Relaxed crystal structures

Cu2SiSe2S (Cmc21), relaxed in B3LYP:
{"group": "Cmc2_1", "cell": {"a": 11.751, "b": 6.759, "c": 6.333}, "sites": [["Cu", "8b", 0.1526, 0.1693, 0], ["Si", "4a", 0, 0.341, 0.4837], ["Se", "8b", 0.1601, 0.1819, 0.3857], ["S", "4a", 0, 0.3544, 0.8481]]}

Cu2Se3 (Fdd2), relaxed in B3LYP:
{"group": "Fdd2", "cell": {"a": 11.083, "b": 18.042, "c": 4.977}, "sites": [["Cu", "16b", 0.1093, 0.1974, 0], ["Se", "8a", 0, 0, 0.0546], ["Se", "16b", 0.0495, 0.3245, 0.1872]]}

Si2Se (Cmcm), relaxed in B3LYP:
{"group": "Cmcm", "cell": {"a": 3.966, "b": 29.417, "c": 3.652}, "sites": [["Si", "4c", 0, 0.0245, 0.25], ["Si", "4c", 0, 0.5696, 0.25], ["Se", "4c", 0, 0.3808, 0.25]]}

Cu2SiSe3 (Cc), relaxed in B3LYP:
{"group": "Cc", "cell": {"a": 6.838, "b": 12.045, "c": 6.802, "beta": 107.67}, "sites": [["Cu", "4a", 0, 0.0885, 0], ["Cu", "4a", 0.0194, 0.2521, 0.5009], ["Si", "4a", 0.0365, 0.4168, 0.0248], ["Se", "4a", 0.3847, 0.416, 0.1204], ["Se", "4a", 0.4019, 0.0759, 0.1514], ["Se", "4a", 0.3983, 0.2368, 0.6244]]}

Cu2SiSeS2 (Imm2), relaxed in B3LYP:
{"group": "Imm2", "cell": {"a": 3.806, "b": 11.311, "c": 5.553}, "sites": [["Cu", "4d", 0, 0.3243, 0], ["Si", "2a", 0, 0, 0.0617], ["Se", "2b", 0, 0.5, 0.2958], ["S", "4d", 0, 0.1597, 0.2592]]}

Cu2SiS3 (Cmc21), relaxed in B3LYP:
{"group": "Cmc2_1", "cell": {"a": 11.208, "b": 6.536, "c": 6.155}, "sites": [["Cu", "8b", 0.1629, 0.1599, 0], ["Si", "4a", 0, 0.3332, 0.4695], ["S", "4a", 0, 0.3516, 0.838], ["S", "8b", 0.1578, 0.182, 0.3782]]}

SiS2 (I-42d), relaxed in B3LYP:
{"group": "I-42d", "cell": {"a": 5.712, "c": 8.803}, "sites": [["Si", "4a", 0, 0, 0], ["S", "8d", 0.2056, 0.25, 0.125]]}

SiSe (Cmcm), relaxed in B3LYP:
{"group": "Cmcm", "cell": {"a": 3.56, "b": 23.503, "c": 4.044}, "sites": [["Si", "4c", 0, 0.0274, 0.25], ["Se", "4c", 0, 0.5906, 0.25]]}

SiS (Cmcm), relaxed in B3LYP:
{"group": "Cmcm", "cell": {"a": 3.358, "b": 22.708, "c": 4.008}, "sites": [["Si", "4c", 0, 0.0288, 0.25], ["S", "4c", 0, 0.5892, 0.25]]}

SiSeS (P21/c), relaxed in B3LYP:
{"group": "P2_1/c", "cell": {"a": 10.98, "b": 8.26, "c": 6.358, "beta": 101.23}, "sites": [["Si", "4e", 0.0726, 0.1327, 0.0926], ["Se", "4e", 0.1563, 0.1468, 0.4545], ["S", "4e", 0.1253, 0.6034, 0.4965]]}
